Relaxed point defects in BiYO4 (P2/c)

Each is one defect in a periodic cell, named by the atoms that it adds and removes. Nearby atoms may have rearranged, and its site needn't be the most stable one. Unless it was free, the lattice is the bulk crystal's, which may come from another functional.

One interstitial Bi atom (Bi13O48Y12, charge +4, atomic moments summing to 0.9 μB), loosely relaxed in r2SCAN:
73
Lattice="5.5559 -5.5089 -5.5676 5.5559 5.5089 -5.5676 4.638 0 10.8159" pbc="T T T"
O 9.647 0.264 -8.542
Bi 10.858 -1.2 -7.061
Y 8.284 1.438 -7.014
O 6.924 -2.476 -5.95
O 6.993 2.923 -5.889
O 9.494 -0.235 -5.797
O 12.072 0.275 -5.57
O 6.817 0.221 -5.488
O 9.452 2.48 -5.338
Y 8.103 -1.443 -4.259
Bi 10.687 1.24 -4.324
Y 8.106 4.035 -4.258
Bi 5.474 -4.238 -4.154
Bi 5.518 1.239 -4.181
O 6.822 -3.05 -3.232
O 6.77 2.476 -3.187
O 9.386 0.216 -3.029
O 4.13 0.27 -2.946
O 11.973 -0.172 -2.844
O 6.705 -0.232 -2.724
O 6.682 5.255 -2.729
O 9.282 -2.478 -2.571
O 9.232 2.916 -2.634
O 4.151 -2.52 -2.506
O 4.079 3.026 -2.476
Bi 10.573 -1.204 -1.652
Y 7.944 -4.107 -1.572
Bi 5.348 -1.204 -1.457
Y 7.925 1.44 -1.504
Y 2.707 1.401 -1.38
O 6.587 -2.475 -0.48
O 11.693 -2.512 -0.458
O 14.367 -0.145 -0.437
O 6.499 2.99 -0.445
O 9.218 -0.293 -0.286
O 3.971 -0.254 -0.223
O 11.82 0.219 -0.216
O 6.565 0.265 0.026
O 8.938 -3.026 0.093
O 1.245 0.206 0.166
O 9.157 2.355 0.34
O 3.828 2.46 0.28
Y 13.108 -1.42 1.122
Bi 10.426 0.884 1.148
Bi 10.419 4.067 1.149
Bi 10.423 -3.798 1.152
Y 7.744 -1.419 1.175
Bi 5.18 1.275 1.2
Y 7.495 4.097 1.193
O 11.686 2.358 1.962
O 9.153 -5.208 2.119
O 11.92 -3.033 2.196
O 6.328 -2.912 2.32
O 6.376 2.528 2.332
O 3.859 0.205 2.452
O 9.034 0.222 2.516
O 11.631 -0.296 2.58
O 6.483 -0.145 2.735
O 9.161 -2.512 2.754
O 9.001 3.244 2.888
Bi 5.049 -1.298 3.605
Y 7.676 -4.023 3.889
Bi 10.273 -1.196 3.949
Y 7.618 1.487 3.971
Bi 10.246 4.207 4.264
O 6.285 -2.272 4.982
O 3.629 -0.551 5.035
O 8.865 -0.175 5.14
O 8.913 -2.984 5.533
O 8.973 2.596 5.542
O 6.127 0.298 5.743
Y 7.792 -1.416 6.671
O 6.094 -0.543 8.393

O in place of one Y atom (Bi12O49Y11, charge +1), loosely relaxed in r2SCAN:
72
Lattice="5.5559 -5.5089 -5.5676 5.5559 5.5089 -5.5676 4.638 0 10.8159" pbc="T T T"
O 9.496 0.183 -8.493
O 12.12 -0.033 -8.32
Bi 10.84 -1.132 -6.94
Y 8.263 1.476 -6.949
O 7.009 3.138 -6.003
O 7.004 -2.464 -5.834
O 9.512 -0.132 -5.728
O 6.645 0.367 -5.702
O 12.132 0.264 -5.586
O 9.514 2.506 -5.262
O 7.611 -2.231 -4.633
Bi 10.694 1.113 -4.291
Y 8.121 4.078 -4.267
Bi 5.303 -4.462 -4.211
Bi 5.503 1.165 -4.124
O 6.964 -2.876 -3.636
O 6.828 2.482 -3.283
O 4.034 0.225 -2.955
O 12.001 -0.297 -2.888
O 9.47 0.34 -2.791
O 6.606 -0.12 -2.706
O 9.625 -2.737 -2.551
O 4.296 -2.579 -2.53
O 9.214 3.127 -2.503
O 4.104 3.039 -2.402
Bi 10.563 -1.156 -1.607
Y 8.047 -4.031 -1.503
Y 7.924 1.455 -1.502
Bi 5.315 -1.139 -1.423
Y 2.779 1.383 -1.448
O 6.751 -2.392 -0.678
O 11.821 -2.454 -0.572
O 6.643 3.107 -0.531
O 14.438 -0.286 -0.384
O 3.826 -0.299 -0.291
O 9.19 -0.292 -0.223
O 11.795 0.246 -0.169
O 6.428 0.243 0.074
O 1.262 0.333 0.095
O 4.074 2.504 0.164
O 9.212 2.478 0.16
O 9.087 -3.076 0.265
Y 13.008 -1.518 1.121
Bi 10.432 1.161 1.137
Y 7.738 -1.45 1.213
Y 7.858 4.079 1.206
Bi 5.177 1.31 1.449
O 11.763 2.39 2.104
O 6.428 -3.059 2.196
O 11.714 -3.068 2.245
O 6.708 2.408 2.164
O 3.696 0.257 2.437
O 9.086 -5.241 2.458
O 9.026 0.299 2.472
O 11.601 -0.307 2.552
O 6.32 -0.2 2.794
O 9.007 -2.424 2.937
O 9.024 3.065 2.941
Y 7.623 -4.06 3.891
Bi 10.142 -0.998 3.865
Bi 10.289 4.331 3.882
Y 7.637 1.5 4.014
Bi 5.02 -1.242 4.055
O 6.376 -2.457 4.952
O 8.749 -0.275 5.191
O 3.652 -0.215 5.239
O 6.229 0.245 5.514
O 8.891 -3.057 5.595
O 8.858 2.441 5.708
Y 7.503 -1.487 6.698
Bi 4.891 1.221 6.758
O 6.104 -0.276 8.181

O in place of one Y atom (Bi12O49Y11, charge -1), loosely relaxed in r2SCAN:
72
Lattice="5.5559 -5.5089 -5.5676 5.5559 5.5089 -5.5676 4.638 0 10.8159" pbc="T T T"
O 9.431 0.269 -8.594
O 12.068 -0.122 -8.259
Y 8.287 1.469 -6.965
Bi 10.869 -1.33 -6.902
O 6.995 3.105 -5.976
O 6.903 -2.56 -5.88
O 9.606 -0.115 -5.824
O 6.696 0.376 -5.681
O 12.206 0.282 -5.499
O 9.462 2.468 -5.222
O 7.548 -2.404 -4.606
Bi 10.72 1.123 -4.308
Bi 5.329 -4.435 -4.207
Bi 5.505 1.163 -4.159
Y 8.095 4.062 -4.245
O 6.663 -2.821 -3.53
O 6.754 2.5 -3.226
O 4.04 0.261 -2.953
O 12.019 -0.313 -2.854
O 9.489 0.331 -2.825
O 6.613 -0.084 -2.673
O 9.614 -2.765 -2.553
O 4.169 -2.5 -2.45
O 4.009 3.106 -2.483
O 9.251 3.099 -2.533
Bi 10.554 -1.179 -1.617
Y 7.979 -4.046 -1.519
Y 7.957 1.439 -1.503
Bi 5.314 -1.113 -1.427
Y 2.791 1.419 -1.415
O 11.801 -2.471 -0.561
O 6.697 -2.406 -0.641
O 6.919 3.207 -0.588
O 14.436 -0.28 -0.434
O 3.841 -0.29 -0.241
O 9.183 -0.309 -0.243
O 11.778 0.256 -0.174
O 4.338 2.454 -0.078
O 6.459 0.248 0.091
O 1.266 0.273 0.126
O 9.06 -3.069 0.245
O 9.261 2.477 0.159
Y 13.022 -1.476 1.088
Y 7.734 -1.444 1.221
Bi 10.441 1.149 1.17
Y 7.897 4.096 1.229
Bi 5.148 1.331 1.422
O 11.721 2.435 2.126
O 6.426 -3.048 2.219
O 11.691 -3.035 2.248
O 6.699 2.42 2.155
O 9.115 -5.225 2.441
O 3.664 0.268 2.43
O 9.023 0.275 2.474
O 11.595 -0.285 2.551
O 6.303 -0.187 2.791
O 8.976 -2.411 2.934
O 9.031 3.071 2.953
Y 7.637 -4.051 3.9
Bi 10.204 -1.075 3.915
Bi 10.319 4.332 3.893
Bi 5.014 -1.249 4.038
Y 7.649 1.494 3.993
O 6.388 -2.427 4.948
O 8.797 -0.264 5.203
O 3.68 -0.189 5.229
O 6.257 0.26 5.525
O 8.818 -3.073 5.614
O 8.855 2.444 5.681
Y 7.507 -1.477 6.707
Bi 4.897 1.257 6.728
O 6.13 -0.256 8.204

O in place of one Y atom (Bi12O49Y11, charge -3, atomic moments summing to 1.7 μB), loosely relaxed in r2SCAN:
72
Lattice="5.5559 -5.5089 -5.5676 5.5559 5.5089 -5.5676 4.638 0 10.8159" pbc="T T T"
O 9.462 0.314 -8.616
Y 8.208 1.463 -7.026
Bi 10.887 -1.378 -6.934
O 6.948 3.15 -5.983
O 9.608 -0.141 -5.886
O 6.721 0.453 -5.689
O 7.493 -2.288 -5.623
O 12.186 0.229 -5.542
O 9.39 2.41 -5.247
O 7.85 -1.75 -4.569
Bi 10.685 1.084 -4.361
Y 8.072 4.037 -4.262
Bi 5.473 1.132 -4.235
Bi 5.401 -4.352 -4.134
O 6.72 2.426 -3.222
O 6.529 -3.106 -3.02
O 4.045 0.287 -2.959
O 12.005 -0.355 -2.907
O 9.462 0.283 -2.861
O 6.54 5.174 -2.77
O 6.588 -0.163 -2.676
O 9.625 -2.788 -2.581
O 3.933 3.131 -2.462
O 9.191 3.063 -2.543
O 3.935 -2.404 -2.428
Y 7.921 -4.08 -1.572
Bi 10.55 -1.194 -1.636
Bi 5.319 -1.239 -1.47
Y 7.926 1.373 -1.513
Y 2.839 1.36 -1.436
O 11.808 -2.456 -0.551
O 6.897 3.129 -0.57
O 6.612 -2.472 -0.476
O 14.441 -0.233 -0.445
O 9.155 -0.36 -0.268
O 3.882 -0.348 -0.257
O 11.728 0.282 -0.266
O 4.359 2.394 -0.077
O 6.488 0.235 0.084
O 1.278 0.404 0.081
O 9.259 2.422 0.136
O 9.052 -3.089 0.155
Y 13.024 -1.413 1.074
Y 7.709 -1.477 1.234
Bi 10.426 1.095 1.187
Y 7.887 4.048 1.21
Bi 5.17 1.26 1.411
O 11.662 2.489 2.073
O 6.307 -3.09 2.24
O 6.698 2.376 2.164
O 11.668 -3.029 2.297
O 9.088 -5.277 2.397
O 11.573 -0.229 2.426
O 3.645 0.24 2.394
O 8.975 0.227 2.472
O 8.832 -2.543 2.79
O 6.268 -0.224 2.804
O 9.005 3.059 2.957
Y 7.628 -4.062 3.867
Bi 10.163 -1.251 3.895
Bi 10.282 4.359 3.868
Bi 4.968 -1.301 4.031
Y 7.66 1.47 4.019
O 6.43 -2.394 4.909
O 3.631 -0.26 5.199
O 8.78 -0.193 5.226
O 6.193 0.288 5.529
O 8.949 -3.006 5.552
O 8.837 2.5 5.689
Y 7.479 -1.42 6.673
Bi 4.854 1.297 6.744
O 6.108 -0.225 8.198

O in place of one Y atom (Bi12O49Y11, charge -2, atomic moments summing to 0.9 μB), loosely relaxed in r2SCAN:
72
Lattice="5.5559 -5.5089 -5.5676 5.5559 5.5089 -5.5676 4.638 0 10.8159" pbc="T T T"
O 9.456 0.284 -8.579
Y 8.248 1.462 -6.995
Bi 10.859 -1.348 -6.899
O 7.164 -2.304 -5.953
O 6.971 3.136 -5.981
O 9.582 -0.141 -5.823
O 6.606 0.437 -5.777
O 12.179 0.242 -5.535
O 9.434 2.424 -5.235
O 7.524 -1.83 -4.8
Bi 10.715 1.102 -4.32
Y 8.09 4.047 -4.26
Bi 5.477 1.143 -4.181
Bi 5.404 -4.378 -4.113
O 6.807 2.399 -3.27
O 6.553 -3.115 -3.031
O 4.018 0.256 -2.997
O 12.019 -0.332 -2.873
O 9.481 0.296 -2.834
O 6.54 5.172 -2.751
O 6.581 -0.14 -2.675
O 9.606 -2.777 -2.565
O 4.03 3.07 -2.501
O 9.235 3.07 -2.537
O 3.958 -2.425 -2.417
Y 7.932 -4.064 -1.555
Bi 10.557 -1.205 -1.639
Bi 5.32 -1.232 -1.461
Y 7.939 1.398 -1.502
Y 2.812 1.37 -1.44
O 11.811 -2.465 -0.557
O 6.872 3.137 -0.571
O 6.642 -2.44 -0.482
O 14.443 -0.263 -0.412
O 3.886 -0.327 -0.262
O 9.192 -0.34 -0.246
O 11.779 0.26 -0.211
O 4.28 2.432 -0.05
O 6.493 0.25 0.089
O 1.278 0.368 0.09
O 9.044 -3.086 0.222
O 9.233 2.434 0.158
Y 13.04 -1.459 1.088
Y 7.717 -1.448 1.233
Bi 10.438 1.116 1.153
Y 7.886 4.065 1.216
Bi 5.154 1.291 1.393
O 11.707 2.421 2.086
O 6.4 -3.082 2.243
O 6.677 2.404 2.162
O 11.684 -3.05 2.255
O 9.091 -5.228 2.433
O 3.686 0.228 2.426
O 11.563 -0.297 2.487
O 9.002 0.275 2.468
O 6.308 -0.212 2.79
O 8.929 -2.444 2.887
O 9.019 3.083 2.956
Y 7.652 -4.06 3.917
Bi 10.149 -1.104 3.866
Bi 10.296 4.365 3.895
Bi 4.996 -1.26 4.021
Y 7.643 1.492 3.993
O 6.382 -2.433 4.932
O 8.751 -0.268 5.17
O 3.668 -0.241 5.236
O 6.232 0.273 5.505
O 8.951 -3.028 5.582
O 8.839 2.447 5.674
Y 7.481 -1.468 6.674
Bi 4.88 1.258 6.723
O 6.102 -0.261 8.176

O in place of one Bi atom (Bi11O49Y12, charge -1, atomic moments summing to 1.7 μB), loosely relaxed in r2SCAN:
72
Lattice="5.5559 -5.5089 -5.5676 5.5559 5.5089 -5.5676 4.638 0 10.8159" pbc="T T T"
O 9.631 0.136 -8.343
Bi 10.94 -1.181 -7.07
Y 8.257 1.495 -6.947
O 7.071 -2.347 -6.074
O 6.823 2.95 -5.935
O 9.57 -0.272 -5.709
O 6.855 0.245 -5.472
O 12.144 0.255 -5.55
O 9.43 2.448 -5.229
Y 8.127 -1.426 -4.313
Bi 10.732 1.165 -4.303
Y 8.024 4.108 -4.278
O 5.473 -3.739 -4.196
Bi 5.491 1.211 -4.215
O 6.354 -2.999 -3.483
O 6.778 2.442 -3.212
O 9.35 0.252 -3.011
O 11.914 -0.283 -2.858
O 4.126 0.277 -2.911
O 6.711 -0.271 -2.766
O 6.847 5.198 -2.633
O 9.158 -2.442 -2.545
O 9.309 3.062 -2.536
O 4.061 3.058 -2.434
O 3.903 -2.34 -2.33
Bi 10.521 -1.213 -1.587
Y 7.939 -4.129 -1.538
Bi 5.325 -1.156 -1.473
Y 7.966 1.461 -1.515
Y 2.642 1.427 -1.415
O 6.624 -2.479 -0.602
O 11.822 -2.468 -0.633
O 14.241 -0.339 -0.521
O 6.583 3.019 -0.453
O 9.173 -0.289 -0.295
O 4.006 -0.238 -0.15
O 1.33 0.12 -0.116
O 11.743 0.252 -0.142
O 6.583 0.23 -0.024
O 9.114 -3.106 0.183
O 9.162 2.437 0.183
O 3.815 2.397 0.336
Y 13.067 -1.447 1.064
Y 7.807 -1.515 1.199
Bi 5.187 1.17 1.23
Bi 10.436 1.187 1.18
Y 7.821 4.04 1.232
O 11.699 -3.075 2.083
O 11.831 2.393 2.054
O 6.484 -3.096 2.225
O 6.449 2.438 2.234
O 9.007 -5.231 2.408
O 9.055 0.224 2.428
O 11.643 -0.23 2.587
O 3.844 0.265 2.556
O 6.424 -0.286 2.672
O 9.07 3.049 2.907
O 8.963 -2.462 3.017
Bi 10.294 -1.171 3.879
Y 7.656 1.465 3.914
Y 7.666 -4.131 3.958
Bi 5.074 -1.206 3.978
Bi 10.267 4.391 3.977
O 6.432 -2.439 4.948
O 8.908 -0.268 5.164
O 3.677 -0.294 5.27
O 6.249 0.257 5.37
O 8.767 2.407 5.667
O 9.253 -2.996 5.88
Y 7.484 -1.412 6.701
Bi 4.869 1.138 6.7
O 6.01 -0.296 8.026

O in place of one Bi atom (Bi11O49Y12, charge -3), loosely relaxed in r2SCAN:
72
Lattice="5.5559 -5.5089 -5.5676 5.5559 5.5089 -5.5676 4.638 0 10.8159" pbc="T T T"
O 9.528 0.021 -8.239
Bi 10.887 -1.145 -7.146
Y 8.236 1.351 -6.971
O 7.252 -2.334 -6.138
O 6.696 2.842 -5.871
O 9.62 -0.32 -5.598
O 12.168 0.28 -5.549
O 6.799 0.183 -5.38
O 9.397 2.385 -5.257
Y 8.135 -1.425 -4.26
Bi 10.737 1.161 -4.31
Y 8.076 4.104 -4.317
O 5.472 -3.536 -4.207
Bi 5.482 1.357 -4.199
O 6.296 -2.694 -3.388
O 6.918 2.443 -3.245
O 4.159 0.178 -3.03
O 9.391 0.266 -2.958
O 11.953 -0.273 -2.839
O 6.771 -0.18 -2.658
O 9.338 3.059 -2.567
O 6.897 5.193 -2.64
O 9.164 -2.427 -2.508
O 4.27 2.837 -2.533
O 3.697 -2.333 -2.267
Bi 5.342 -1.304 -1.644
Bi 10.551 -1.204 -1.578
Y 7.944 -4.127 -1.546
Y 7.965 1.476 -1.489
Y 2.723 1.353 -1.436
O 11.819 -2.45 -0.591
O 6.611 -2.493 -0.545
O 14.256 -0.325 -0.52
O 6.54 3.061 -0.476
O 9.196 -0.293 -0.288
O 4.151 -0.281 -0.22
O 1.433 0.024 -0.168
O 11.753 0.271 -0.107
O 6.708 0.286 0.061
O 9.12 -3.103 0.175
O 9.192 2.482 0.163
O 3.79 2.342 0.358
Y 7.801 -1.486 1.203
Y 13.082 -1.407 1.158
Bi 5.226 1.158 1.196
Bi 10.375 1.156 1.213
Y 7.8 4.046 1.207
O 11.761 -3.124 2.098
O 11.804 2.344 2.053
O 6.484 -3.102 2.234
O 6.404 2.484 2.249
O 8.992 -5.23 2.396
O 8.9 0.28 2.355
O 3.849 0.272 2.517
O 11.453 -0.283 2.626
O 6.403 -0.292 2.691
O 8.989 -2.492 2.947
O 9.059 3.058 2.887
Y 7.635 1.476 3.898
Y 7.665 -4.124 3.961
Bi 10.253 -1.299 4.043
Bi 5.05 -1.201 3.984
Bi 10.27 4.363 3.986
O 6.429 -2.431 4.918
O 8.824 -0.189 5.064
O 3.646 -0.275 5.248
O 6.21 0.266 5.367
O 8.684 2.437 5.655
O 9.271 -2.726 5.766
Y 7.464 -1.427 6.666
Bi 4.865 1.16 6.722
O 5.98 -0.322 8.004

O in place of one Bi atom (Bi11O49Y12, charge -2, atomic moments summing to 0.9 μB), loosely relaxed in r2SCAN:
72
Lattice="5.5559 -5.5089 -5.5676 5.5559 5.5089 -5.5676 4.638 0 10.8159" pbc="T T T"
O 9.584 0.072 -8.257
Bi 10.883 -1.137 -7.129
Y 8.292 1.4 -6.969
O 7.12 -2.323 -6.108
O 6.735 2.883 -5.884
O 9.589 -0.298 -5.606
O 12.149 0.279 -5.552
O 6.801 0.223 -5.429
O 9.425 2.427 -5.248
Y 8.121 -1.411 -4.287
Bi 10.727 1.161 -4.299
Y 8.049 4.112 -4.299
O 5.479 -3.72 -4.205
Bi 5.481 1.338 -4.2
O 6.339 -2.946 -3.449
O 6.904 2.42 -3.238
O 4.159 0.22 -2.978
O 9.368 0.266 -2.959
O 11.93 -0.279 -2.847
O 6.751 -0.255 -2.709
O 9.342 3.057 -2.555
O 6.915 5.163 -2.616
O 9.168 -2.436 -2.537
O 4.231 2.881 -2.524
O 3.837 -2.323 -2.297
Bi 10.528 -1.203 -1.572
Y 13.211 1.368 -1.617
Y 7.944 -4.141 -1.542
Bi 5.332 -1.179 -1.512
Y 7.962 1.47 -1.496
Y 2.666 1.4 -1.438
O 6.622 -2.478 -0.594
O 11.814 -2.452 -0.604
O 14.237 -0.35 -0.546
O 6.52 3.045 -0.462
O 9.178 -0.284 -0.276
O 4.046 -0.234 -0.179
O 1.377 0.073 -0.149
O 11.747 0.277 -0.121
O 6.61 0.247 0.006
O 9.11 -3.1 0.183
O 9.162 2.461 0.172
O 3.763 2.381 0.339
Y 13.106 -1.397 1.14
Y 7.801 -1.5 1.204
Bi 5.188 1.199 1.205
Bi 10.412 1.199 1.203
Y 7.8 4.054 1.205
O 11.732 -3.082 2.087
O 11.834 2.381 2.069
O 6.49 -3.099 2.224
O 6.433 2.464 2.238
O 9.009 -5.231 2.396
O 8.993 0.246 2.405
O 3.855 0.278 2.532
O 11.554 -0.234 2.586
O 6.421 -0.283 2.681
O 9.08 3.044 2.871
O 8.977 -2.48 3.001
Bi 10.265 -1.178 3.917
Y 7.637 1.471 3.903
Bi 5.072 -1.201 3.978
Bi 10.273 4.372 3.97
O 6.427 -2.438 4.946
O 8.843 -0.258 5.115
O 3.668 -0.281 5.254
O 6.232 0.267 5.368
O 8.7 2.42 5.644
O 9.249 -2.953 5.854
Y 7.478 -1.411 6.695
Bi 4.873 1.161 6.709
O 6.009 -0.299 8.012

Y in place of one O atom (Bi12O47Y13, charge +1), loosely relaxed in r2SCAN:
72
Lattice="5.5559 -5.5089 -5.5676 5.5559 5.5089 -5.5676 4.638 0 10.8159" pbc="T T T"
O 9.696 0.172 -8.389
Bi 10.96 -1.192 -7.078
Y 8.236 1.41 -6.91
O 9.62 -0.178 -5.76
O 6.682 2.975 -5.806
O 6.792 -2.288 -5.749
O 12.199 0.13 -5.609
O 9.506 2.613 -5.363
O 7.028 0.373 -4.976
Bi 10.853 1.263 -4.372
Y 5.349 -1.378 -4.268
Y 8.435 -1.344 -4.255
Bi 5.523 1.667 -4.338
Bi 5.472 -4.396 -4.22
O 4.435 0.312 -3.08
O 9.46 0.294 -3.031
O 6.743 2.625 -3.047
O 12.025 -0.134 -2.87
O 6.785 -1.32 -2.663
O 6.805 5.344 -2.724
O 4.048 -2.391 -2.557
O 9.283 -2.544 -2.548
O 4.097 3.016 -2.475
O 9.129 3.115 -2.482
Bi 10.691 -1.304 -1.66
Y 2.791 1.433 -1.47
Y 7.994 1.422 -1.546
Y 8.13 -4.173 -1.448
Bi 5.267 -1.419 -1.167
O 11.434 2.746 -0.46
O 11.67 -2.687 -0.412
O 9.281 -0.285 -0.411
O 6.557 -2.771 -0.337
O 14.481 -0.191 -0.313
O 6.432 2.933 -0.337
O 3.91 -0.208 -0.233
O 6.519 0.121 -0.198
O 11.866 0.13 -0.08
O 1.327 0.175 -0.082
O 9.016 -3.142 0.294
O 8.772 2.29 0.327
O 3.75 2.4 0.302
Bi 10.407 1.238 0.934
Y 7.833 -1.437 1.112
Y 13.027 -1.401 1.182
Bi 5.292 1.331 1.189
Y 7.844 4.112 1.228
Y 2.582 -1.371 1.342
O 9.192 0.169 2.263
O 11.532 2.384 2.279
O 11.508 -2.906 2.35
O 6.27 -2.819 2.403
O 6.378 2.668 2.4
O 9.193 -5.181 2.483
O 6.493 -0.103 2.528
O 3.918 0.253 2.476
O 11.833 -0.239 2.768
O 8.699 -2.379 2.955
O 8.938 3.168 3.005
Bi 10.318 -1.334 3.508
Bi 5.125 -1.237 3.777
Y 7.72 1.417 3.852
Bi 10.289 4.453 3.854
Y 7.607 -4.045 3.975
O 9.225 -0.101 4.907
O 3.807 -0.285 5.261
O 6.38 0.064 5.296
O 8.61 -2.899 5.649
O 8.523 2.464 5.671
Bi 5.006 1.214 6.57
Y 7.043 -1.661 6.664
O 6.201 -0.221 8.111

Y in place of one O atom (Bi12O47Y13, charge +3), loosely relaxed in r2SCAN:
72
Lattice="5.5559 -5.5089 -5.5676 5.5559 5.5089 -5.5676 4.638 0 10.8159" pbc="T T T"
O 9.696 0.142 -8.387
Bi 10.942 -1.182 -7.08
Y 8.246 1.433 -6.939
O 6.816 -2.325 -5.784
O 9.605 -0.169 -5.761
O 6.735 2.941 -5.814
O 12.18 0.18 -5.544
O 9.571 2.596 -5.357
O 6.858 0.304 -5.104
Y 8.421 -1.308 -4.271
Bi 10.821 1.224 -4.344
Bi 5.487 1.669 -4.255
Bi 5.465 -4.412 -4.229
Y 5.389 -1.394 -4.248
Y 8.126 4.11 -4.237
O 4.282 0.284 -3.16
O 9.411 0.339 -3.054
O 6.846 2.557 -3.083
O 11.957 -0.246 -2.813
O 6.83 5.3 -2.676
O 9.306 -2.496 -2.58
O 6.784 -0.94 -2.61
O 4.128 -2.381 -2.528
O 4.166 2.969 -2.531
O 9.208 3.101 -2.515
Bi 10.604 -1.246 -1.572
Y 2.75 1.425 -1.476
Y 7.969 1.4 -1.516
Y 8.114 -4.155 -1.442
Bi 5.314 -1.387 -1.142
O 11.867 -2.473 -0.571
O 6.659 -2.714 -0.417
O 9.218 -0.272 -0.373
O 6.437 2.952 -0.382
O 14.463 -0.197 -0.333
O 3.932 -0.185 -0.227
O 1.321 0.126 -0.076
O 6.53 0.154 -0.025
O 11.807 0.239 -0.039
O 9.211 -3.064 0.183
O 8.91 2.366 0.244
O 3.745 2.407 0.298
Y 13.016 -1.399 1.134
Bi 10.401 1.279 1.058
Y 7.833 -1.494 1.171
Bi 5.215 1.293 1.191
Y 7.792 4.053 1.242
O 11.653 2.433 2.215
O 6.388 -2.981 2.309
O 11.561 -2.94 2.265
O 9.136 0.182 2.301
O 6.451 2.47 2.287
O 9.074 -5.263 2.479
O 3.881 0.275 2.48
O 6.466 -0.265 2.694
O 11.77 -0.217 2.729
O 8.866 -2.545 2.866
O 9.028 3.062 2.913
Bi 10.287 -1.312 3.548
Bi 5.026 -1.178 3.875
Y 7.683 1.407 3.89
Bi 10.264 4.363 3.898
Y 7.594 -4.046 3.996
O 8.98 -0.324 4.933
O 5.999 -2.58 5.041
O 3.71 -0.28 5.283
O 6.261 0.259 5.412
O 8.628 2.531 5.584
O 8.632 -2.959 5.692
Y 7.131 -1.511 6.61
Bi 4.889 1.165 6.736
O 6.096 -0.22 8.126

Y in place of one O atom (Bi12O47Y13, charge +5), loosely relaxed in r2SCAN:
72
Lattice="5.5559 -5.5089 -5.5676 5.5559 5.5089 -5.5676 4.638 0 10.8159" pbc="T T T"
O 9.481 0.174 -8.482
O 12.159 -0.003 -8.336
Bi 10.958 -1.238 -7.016
Y 8.168 1.457 -6.901
O 9.599 -0.109 -5.855
O 6.922 -2.286 -5.775
O 6.697 3.036 -5.786
O 12.183 0.165 -5.554
O 9.457 2.63 -5.372
O 6.876 0.375 -5.079
Bi 10.819 1.328 -4.467
Bi 5.239 -4.683 -4.298
Y 8.517 -1.274 -4.275
Y 5.529 -1.384 -4.242
Bi 5.49 1.704 -4.207
O 9.511 0.365 -3.089
O 4.424 0.257 -3.04
O 6.812 2.655 -3.047
O 12.051 -0.31 -2.783
O 4.267 -2.452 -2.599
O 9.383 -2.522 -2.612
O 6.906 -1.005 -2.584
O 4.14 3.036 -2.55
O 9.173 3.134 -2.52
Y 13.118 1.394 -1.651
Bi 10.623 -1.215 -1.586
Y 8.086 -4.09 -1.452
Y 8.01 1.41 -1.521
Y 2.743 1.509 -1.405
Bi 5.295 -1.28 -1.199
O 11.704 -2.592 -0.516
O 6.518 -2.711 -0.381
O 14.402 -0.378 -0.434
O 9.217 -0.278 -0.366
O 6.631 3.006 -0.444
O 3.851 -0.17 -0.233
O 6.48 0.188 -0.034
O 11.811 0.233 -0.037
O 1.26 0.305 0.058
O 9.067 -3.081 0.244
O 9.082 2.425 0.17
O 3.97 2.533 0.212
Y 12.905 -1.481 1.11
Bi 10.403 1.229 1.119
Y 7.777 -1.474 1.18
Y 7.831 4.037 1.227
Y 2.573 -1.355 1.337
Bi 5.187 1.266 1.289
O 6.529 2.433 2.241
O 11.628 2.479 2.235
O 6.339 -2.982 2.333
O 11.503 -2.949 2.31
O 9.087 0.153 2.331
O 9.167 -5.291 2.432
O 3.786 0.288 2.481
O 6.38 -0.253 2.708
O 11.69 -0.212 2.724
O 8.784 -2.543 2.898
O 8.997 2.983 2.914
Bi 10.254 -1.372 3.556
Bi 10.274 4.307 3.761
Bi 5.04 -1.259 3.928
Y 7.665 1.355 3.9
O 6.197 -2.555 5.034
O 8.957 -0.432 4.996
O 3.738 -0.231 5.236
O 6.314 0.214 5.5
O 8.883 -3.084 5.67
O 8.538 2.406 5.654
Bi 4.9 1.215 6.645
Y 7.223 -1.496 6.678
O 6.222 -0.231 8.242

Y in place of one O atom (Bi12O47Y13, charge -1), loosely relaxed in r2SCAN:
72
Lattice="5.5559 -5.5089 -5.5676 5.5559 5.5089 -5.5676 4.638 0 10.8159" pbc="T T T"
O 9.636 0.13 -8.364
Bi 10.92 -1.208 -7.049
Y 8.266 1.469 -7.027
O 6.673 2.855 -5.86
O 9.549 -0.199 -5.803
O 7.07 -2.66 -5.485
O 12.093 0.273 -5.525
O 9.32 2.456 -5.289
O 6.916 0.148 -5.045
Bi 5.498 1.56 -4.351
Bi 5.445 -4.515 -4.274
Y 5.491 -1.557 -4.316
Y 8.534 -1.454 -4.294
Bi 10.705 1.257 -4.305
Y 8.086 4.062 -4.24
O 6.866 2.464 -3.161
O 9.288 0.304 -2.992
O 11.845 -0.319 -2.822
O 4.861 0.189 -2.787
O 9.622 -2.601 -2.733
O 6.925 -1.875 -2.657
O 6.745 5.293 -2.717
O 4.21 2.957 -2.556
O 9.302 3.106 -2.585
O 4.062 -2.368 -2.525
Y 7.924 -3.93 -1.515
Bi 10.505 -1.211 -1.452
Y 8.033 1.583 -1.452
Bi 5.311 -1.253 -1.254
Y 2.708 1.495 -1.323
O 11.835 -2.459 -0.522
O 6.735 3.154 -0.51
O 14.473 -0.252 -0.352
O 9.172 -0.101 -0.287
O 6.347 -2.661 -0.219
O 6.537 0.232 -0.176
O 9.08 -2.713 -0.134
O 3.933 -0.241 -0.095
O 1.329 0.016 -0.061
O 11.75 0.27 -0.094
O 4.166 2.505 0.12
O 9.139 2.57 0.23
Bi 10.329 -4.068 1.159
Y 7.748 -1.469 1.182
Y 13.01 -1.352 1.173
Bi 10.384 1.257 1.204
Bi 5.207 1.189 1.306
Y 7.795 4.117 1.276
O 6.685 2.317 2.129
O 11.618 2.618 2.187
O 6.428 -3.092 2.311
O 8.988 0.175 2.398
O 11.725 -2.74 2.463
O 11.633 0.009 2.534
O 3.68 0.349 2.479
O 9.061 -5.393 2.552
O 8.92 -2.676 2.612
O 6.258 -0.303 2.578
O 9.019 2.971 2.963
Bi 10.327 -1.387 3.578
Bi 10.318 4.347 3.778
Y 7.594 -4.083 3.94
Bi 4.907 -1.096 4.016
Y 7.642 1.396 3.962
O 6.104 -2.508 4.925
O 3.479 -0.147 5.203
O 6.146 0.181 5.222
O 8.854 -0.051 5.441
O 8.661 -2.905 5.554
O 8.578 2.546 5.681
Y 7.145 -1.393 6.507
O 6.251 -0.158 8.166
